Relaxed crystal structures

LiZnB3C3 (C2/m), relaxed in r2SCAN:
{"group": "C2/m", "cell": {"a": 4.731, "b": 8.248, "c": 7.992, "beta": 115.11}, "sites": [["Zn", "4g", 0, 0.3376, 0], ["Li", "4h", 0, 0.1653, 0.5], ["C", "8j", -0.0082, 0.3316, 0.2547], ["C", "4i", -0.0053, 0, 0.2627], ["B", "8j", 0.658, 0.3374, 0.256], ["B", "4i", 0.6617, 0, 0.2593]]}

Li2ZnMo2N4 (P3m1), relaxed in r2SCAN:
{"group": "P3m1", "cell": {"a": 2.943, "c": 11.451}, "sites": [["Mo", "1a", 0, 0, 0], ["Mo", "1a", 0, 0, 0.4944], ["N", "1b", "1/3", "2/3", 0.1142], ["N", "1b", "1/3", "2/3", 0.8888], ["N", "1c", "2/3", "1/3", 0.3888], ["N", "1c", "2/3", "1/3", 0.6083], ["Zn", "1c", "2/3", "1/3", 0.2261], ["Li", "1b", "1/3", "2/3", 0.6752], ["Li", "1c", "2/3", "1/3", 0.8088]]}

Li2ZnMo2N4 (R-3m), relaxed in r2SCAN:
{"group": "R-3m", "cell": {"a": 2.951, "c": 35.527}, "sites": [["Zn", "3a", 0, 0, 0], ["N", "6c", 0, 0, 0.0515], ["Mo", "6c", 0, 0, 0.4188], ["N", "6c", 0, 0, 0.1219], ["Li", "6c", 0, 0, 0.188]]}

Li2ZnW2N4 (P3m1), relaxed in r2SCAN:
{"group": "P3m1", "cell": {"a": 2.941, "c": 11.494}, "sites": [["W", "1a", 0, 0, 0], ["W", "1a", 0, 0, 0.4953], ["N", "1b", "1/3", "2/3", 0.1143], ["N", "1b", "1/3", "2/3", 0.8887], ["N", "1c", "2/3", "1/3", 0.3896], ["N", "1c", "2/3", "1/3", 0.6095], ["Zn", "1c", "2/3", "1/3", 0.2275], ["Li", "1b", "1/3", "2/3", 0.676], ["Li", "1c", "2/3", "1/3", 0.8087]]}

Li2ZnMo2N4 (P-3m1), relaxed in r2SCAN:
{"group": "P-3m1", "cell": {"a": 2.931, "c": 11.198}, "sites": [["Zn", "1a", 0, 0, 0], ["Mo", "2c", 0, 0, 0.2408], ["N", "2d", "1/3", "2/3", 0.1255], ["N", "2d", "1/3", "2/3", 0.3559], ["Li", "2d", "1/3", "2/3", 0.569]]}

Li2Zn3Mo4N8 (P-3m1), relaxed in r2SCAN:
{"group": "P-3m1", "cell": {"a": 2.918, "c": 22.019}, "sites": [["Zn", "1a", 0, 0, 0], ["Zn", "2c", 0, 0, 0.2452], ["Mo", "2c", 0, 0, 0.1226], ["Mo", "2c", 0, 0, 0.3679], ["N", "2d", "1/3", "2/3", 0.064], ["N", "2d", "1/3", "2/3", 0.1812], ["N", "2d", "2/3", "1/3", 0.3091], ["N", "2d", "2/3", "1/3", 0.4265], ["Li", "2d", "1/3", "2/3", 0.465]]}

Li2ZnMo2N4 (R-3m), relaxed in r2SCAN:
{"group": "R-3m", "cell": {"a": 2.894, "c": 40.74}, "sites": [["Zn", "3a", 0, 0, 0], ["N", "6c", 0, 0, 0.2986], ["Mo", "6c", 0, 0, 0.0664], ["N", "6c", 0, 0, 0.2358], ["Li", "6c", 0, 0, 0.1267]]}

Li2ZnMo2N4 (R3m), relaxed in PBEsol:
{"group": "R3m", "cell": {"a": 2.918, "c": 34.717}, "sites": [["Mo", "3a", 0, 0, 0.3333], ["Mo", "3a", 0, 0, 0.1644], ["N", "3a", 0, 0, 0.0376], ["N", "3a", 0, 0, 0.9635], ["N", "3a", 0, 0, 0.463], ["N", "3a", 0, 0, 0.535], ["Zn", "3a", 0, 0, 0.4095], ["Li", "3a", 0, 0, 0.8909], ["Li", "3a", 0, 0, 0.6039]]}

Li2ZnMo2N4 (R3m), relaxed in r2SCAN:
{"group": "R3m", "cell": {"a": 2.938, "c": 34.582}, "sites": [["Mo", "3a", 0, 0, 0.3333], ["Mo", "3a", 0, 0, 0.1655], ["N", "3a", 0, 0, 0.038], ["N", "3a", 0, 0, 0.9632], ["N", "3a", 0, 0, 0.4638], ["N", "3a", 0, 0, 0.5365], ["Zn", "3a", 0, 0, 0.41], ["Li", "3a", 0, 0, 0.8922], ["Li", "3a", 0, 0, 0.6035]]}

Li2ZnMo2N4 (P63mc), relaxed in PBEsol:
{"group": "P6_3mc", "cell": {"a": 2.92, "c": 23.124}, "sites": [["Mo", "2b", "1/3", "2/3", 0], ["Mo", "2b", "2/3", "1/3", 0.2467], ["N", "2a", 0, 0, 0.0564], ["N", "2a", 0, 0, 0.9453], ["N", "2b", "1/3", "2/3", 0.1945], ["N", "2b", "1/3", "2/3", 0.3026], ["Zn", "2b", "1/3", "2/3", 0.1144], ["Li", "2a", 0, 0, 0.3365], ["Li", "2b", "1/3", "2/3", 0.4058]]}

Li2ZnMo2N4 (R-3m), relaxed in PBEsol:
{"group": "R-3m", "cell": {"a": 2.913, "c": 33.533}, "sites": [["Zn", "3a", 0, 0, 0], ["N", "6c", 0, 0, 0.2923], ["Mo", "6c", 0, 0, 0.4126], ["N", "6c", 0, 0, 0.2159], ["Li", "6c", 0, 0, 0.1427]]}

Li2Zn3Mo4N8 (R-3m), relaxed in PBEsol:
{"group": "R-3m", "cell": {"a": 2.901, "c": 65.633}, "sites": [["Zn", "3a", 0, 0, 0], ["Zn", "6c", 0, 0, 0.0811], ["Mo", "6c", 0, 0, 0.2928], ["Mo", "6c", 0, 0, 0.4551], ["N", "6c", 0, 0, 0.3544], ["N", "6c", 0, 0, 0.3934], ["N", "6c", 0, 0, 0.2312], ["N", "6c", 0, 0, 0.1921], ["Li", "6c", 0, 0, 0.1542]]}

Li2Zn2Mo3N6 (P3m1), relaxed in PBEsol:
{"group": "P3m1", "cell": {"a": 2.905, "c": 16.552}, "sites": [["Mo", "1b", "1/3", "2/3", 0], ["N", "1a", 0, 0, 0.0776], ["Zn", "1c", "2/3", "1/3", 0.1611], ["N", "1b", "1/3", "2/3", 0.2442], ["Mo", "1a", 0, 0, 0.3216], ["N", "1b", "1/3", "2/3", 0.3989], ["Zn", "1a", 0, 0, 0.484], ["N", "1c", "2/3", "1/3", 0.567], ["Mo", "1b", "1/3", "2/3", 0.6446], ["N", "1c", "2/3", "1/3", 0.7219], ["Li", "1a", 0, 0, 0.7735], ["Li", "1c", "2/3", "1/3", 0.8715], ["N", "1a", 0, 0, 0.9226]]}

Li2ZnMo2N4 (R-3m), relaxed in r2SCAN:
{"group": "R-3m", "cell": {"a": 2.931, "c": 33.411}, "sites": [["Zn", "3a", 0, 0, 0], ["N", "6c", 0, 0, 0.2921], ["Mo", "6c", 0, 0, 0.4132], ["N", "6c", 0, 0, 0.215], ["Li", "6c", 0, 0, 0.1435]]}

Li2ZnMo2N4 (P63mc), relaxed in r2SCAN:
{"group": "P6_3mc", "cell": {"a": 2.932, "c": 22.31}, "sites": [["Mo", "2b", "1/3", "2/3", 0], ["N", "2b", "2/3", "1/3", 0.0578], ["N", "2b", "2/3", "1/3", 0.9422], ["Zn", "2b", "1/3", "2/3", 0.1211], ["N", "2a", 0, 0, 0.1825], ["Mo", "2b", "2/3", "1/3", 0.2403], ["N", "2a", 0, 0, 0.298], ["Li", "2b", "1/3", "2/3", 0.3359], ["Li", "2a", 0, 0, 0.4046]]}

Li2ZnMo2N4 (P31m), relaxed in r2SCAN:
{"group": "P31m", "cell": {"a": 5.244, "c": 11.24}, "sites": [["Mo", "3c", 0.2847, 0, 0], ["N", "1a", 0, 0, 0.1315], ["N", "2b", "1/3", "2/3", 0.1064], ["Zn", "3c", 0.6372, 0, 0.2218], ["N", "3c", 0.6661, 0, 0.3883], ["Mo", "3c", 0.2902, 0, 0.4912], ["N", "1a", 0, 0, 0.6218], ["N", "2b", "1/3", "2/3", 0.5969], ["Li", "3c", 0.6484, 0, 0.6699], ["Li", "1a", 0, 0, 0.7993], ["Li", "2b", "1/3", "2/3", 0.8145], ["N", "3c", 0.6706, 0, 0.8904]]}
